Relaxed structures: Ti2Mo3Si3

Films of Ti2Mo3Si3 were cut with (010) or (100) faces. Each has the bulk's composition, and bare surfaces. Indices refer to the conventional cell of the ordered crystal (Ibam). On the tetragonal axes of the simpler crystal in which Ti and Mo aren't told apart, (010) is of the type {100} and (100) is of the type {100}. The in-plane lattice was held at the bulk's, and all atoms relaxed.

Ti2Mo3Si3 (Ibam), relaxed in PBEsol:
{"group": "Ibam", "cell": {"a": 9.625, "b": 9.661, "c": 4.912}, "sites": [["Mo", "4a", 0, 0, 0.25], ["Mo", "8j", 0.0762, 0.2811, 0], ["Si", "4b", 0, 0.5, 0.25], ["Si", "8j", 0.166, 0.1637, 0.5], ["Ti", "8j", 0.2251, 0.4209, 0.5]]}

Ti2Mo3Si3 (Ibam), relaxed in r2SCAN+D3(BJ):
{"group": "Ibam", "cell": {"a": 9.627, "b": 9.668, "c": 4.909}, "sites": [["Mo", "4a", 0, 0, 0.25], ["Mo", "8j", 0.0768, 0.2824, 0], ["Si", "4b", 0, 0.5, 0.25], ["Si", "8j", 0.1653, 0.1636, 0.5], ["Ti", "8j", 0.2252, 0.4207, 0.5]]}

The (010) surface of Ti2Mo3Si3 (Ibam), 9.7 Å film, relaxed in r2SCAN:
32
Lattice="4.937 0 0 0 9.671 0 0 0 22.0587" pbc="T T F"
Mo 2.468 0.77 6.73
Mo 0 8.901 6.73
Si 2.468 3.185 7.011
Si 0 6.486 7.011
Ti 0 2.189 7.707
Ti 2.468 7.482 7.707
Mo 1.234 4.835 8.557
Mo 3.703 4.835 8.557
Si 1.234 0 8.669
Si 3.703 0 8.669
Ti 2.468 2.176 9.417
Ti 0 7.495 9.417
Si 0 3.238 10.128
Si 2.468 6.433 10.128
Mo 0 0.75 10.738
Mo 2.468 8.921 10.738
Mo 2.468 4.085 11.321
Mo 0 5.586 11.321
Si 2.468 1.598 11.931
Si 0 8.073 11.931
Ti 0 2.66 12.642
Ti 2.468 7.011 12.642
Si 1.234 4.835 13.39
Si 3.703 4.835 13.39
Mo 1.234 0 13.502
Mo 3.703 0 13.502
Ti 2.468 2.646 14.351
Ti 0 7.025 14.351
Si 0 1.65 15.048
Si 2.468 8.021 15.048
Mo 0 4.065 15.329
Mo 2.468 5.606 15.329

The (010) surface of Ti2Mo3Si3 (Ibam), 9.7 Å film, relaxed in PBEsol:
32
Lattice="4.9116 0 0 0 9.6248 0 0 0 22.0587" pbc="T T F"
Mo 2.456 0.751 6.75
Mo 0 8.874 6.75
Si 2.456 3.164 7.032
Si 0 6.46 7.032
Ti 0 2.173 7.723
Ti 2.456 7.451 7.723
Mo 1.228 4.812 8.572
Mo 3.684 4.812 8.572
Si 1.228 0 8.695
Si 3.683 0 8.695
Ti 2.456 2.164 9.423
Ti 0 7.461 9.423
Si 0 3.212 10.135
Si 2.456 6.413 10.135
Mo 0 0.745 10.761
Mo 2.456 8.88 10.761
Mo 2.456 4.067 11.298
Mo 0 5.557 11.298
Si 2.456 1.601 11.924
Si 0 8.024 11.924
Ti 0 2.649 12.636
Ti 2.456 6.976 12.636
Si 1.228 4.812 13.363
Si 3.684 4.812 13.363
Mo 1.228 0 13.487
Mo 3.684 0 13.487
Ti 2.456 2.639 14.335
Ti 0 6.986 14.335
Si 0 1.648 15.026
Si 2.456 7.977 15.026
Mo 0 4.061 15.308
Mo 2.456 5.563 15.308

The (010) surface of Ti2Mo3Si3 (Ibam), 9.7 Å film, relaxed in r2SCAN+D3(BJ):
32
Lattice="4.9085 0 0 0 9.6279 0 0 0 22.0587" pbc="T T F"
Mo 2.454 0.764 6.729
Mo 0 8.864 6.729
Si 2.454 3.174 7.014
Si 0 6.454 7.014
Ti 0 2.182 7.715
Ti 2.454 7.446 7.715
Mo 1.227 4.814 8.566
Mo 3.681 4.814 8.566
Si 1.227 0 8.672
Si 3.681 0 8.672
Ti 2.454 2.166 9.42
Ti 0 7.462 9.42
Si 0 3.221 10.134
Si 2.454 6.407 10.134
Mo 0 0.747 10.739
Mo 2.454 8.881 10.739
Mo 2.454 4.067 11.32
Mo 0 5.561 11.32
Si 2.454 1.593 11.924
Si 0 8.035 11.924
Ti 0 2.648 12.638
Ti 2.454 6.98 12.638
Si 1.227 4.814 13.386
Si 3.681 4.814 13.386
Mo 1.227 0 13.493
Mo 3.681 0 13.493
Ti 2.454 2.632 14.344
Ti 0 6.996 14.344
Si 0 1.64 15.044
Si 2.454 7.988 15.044
Mo 0 4.05 15.329
Mo 2.454 5.578 15.329

The (100) surface of Ti2Mo3Si3 (Ibam), 9.6 Å film, relaxed in r2SCAN:
32
Lattice="4.937 0.0001 0 -0.0001 9.7182 0 0 0 22.1453" pbc="T T F"
Ti 0 0.79 6.633
Ti 2.468 8.928 6.633
Si 0 3.206 7.13
Si 2.468 6.512 7.13
Mo 2.468 2.138 7.897
Mo 0 7.58 7.897
Si 1.234 0 8.675
Si 3.703 0 8.675
Mo 1.234 4.859 8.655
Mo 3.703 4.859 8.655
Mo 0 2.067 9.455
Mo 2.468 7.651 9.455
Si 2.468 3.252 10.207
Si 0 6.467 10.207
Ti 2.468 0.763 10.844
Ti 0 8.955 10.844
Ti 0 4.096 11.301
Ti 2.468 5.622 11.301
Si 0 1.608 11.938
Si 2.468 8.111 11.938
Mo 2.468 2.792 12.69
Mo 0 6.926 12.69
Mo 1.234 0 13.491
Mo 3.703 0 13.491
Si 1.234 4.859 13.47
Si 3.703 4.859 13.47
Mo 0 2.721 14.248
Mo 2.468 6.997 14.248
Si 2.468 1.653 15.015
Si 0 8.065 15.015
Ti 2.468 4.069 15.512
Ti 0 5.649 15.512

The (100) surface of Ti2Mo3Si3 (Ibam), 9.6 Å film, relaxed in PBEsol:
32
Lattice="4.9116 0.0001 0 0 9.6613 0 0 0 22.1453" pbc="T T F"
Ti 0 0.765 6.652
Ti 2.456 8.896 6.652
Si 0 3.18 7.139
Si 2.456 6.481 7.139
Mo 2.456 2.141 7.909
Mo 0 7.521 7.909
Si 1.228 0 8.691
Si 3.684 0 8.691
Mo 1.228 4.831 8.664
Mo 3.684 4.831 8.664
Mo 0 2.071 9.458
Mo 2.456 7.591 9.458
Si 2.456 3.227 10.218
Si 0 6.435 10.218
Ti 2.456 0.754 10.849
Ti 0 8.908 10.849
Ti 0 4.077 11.297
Ti 2.456 5.584 11.297
Si 0 1.604 11.927
Si 2.456 8.057 11.927
Mo 2.456 2.76 12.687
Mo 0 6.901 12.687
Mo 1.228 0 13.482
Mo 3.684 0 13.482
Si 1.228 4.831 13.455
Si 3.684 4.831 13.455
Mo 0 2.69 14.236
Mo 2.456 6.971 14.236
Si 2.456 1.65 15.006
Si 0 8.011 15.006
Ti 2.456 4.065 15.494
Ti 0 5.596 15.494

The (100) surface of Ti2Mo3Si3 (Ibam), 9.6 Å film, relaxed in r2SCAN+D3(BJ):
32
Lattice="4.9085 0.0001 0 -0.0001 9.6675 0 0 0 22.1453" pbc="T T F"
Ti 0 0.782 6.633
Ti 2.454 8.886 6.633
Si 0 3.191 7.13
Si 2.454 6.477 7.13
Mo 2.454 2.13 7.896
Mo 0 7.537 7.896
Si 1.227 0 8.68
Si 3.681 0 8.68
Mo 1.227 4.834 8.659
Mo 3.681 4.834 8.659
Mo 0 2.061 9.459
Mo 2.454 7.607 9.459
Si 2.454 3.232 10.212
Si 0 6.436 10.212
Ti 2.454 0.757 10.844
Ti 0 8.911 10.844
Ti 0 4.077 11.301
Ti 2.454 5.59 11.301
Si 0 1.602 11.933
Si 2.454 8.066 11.933
Mo 2.454 2.773 12.686
Mo 0 6.895 12.686
Mo 1.227 0 13.486
Mo 3.681 0 13.486
Si 1.227 4.834 13.466
Si 3.681 4.834 13.466
Mo 0 2.703 14.249
Mo 2.454 6.964 14.249
Si 2.454 1.643 15.016
Si 0 8.024 15.016
Ti 2.454 4.052 15.512
Ti 0 5.616 15.512
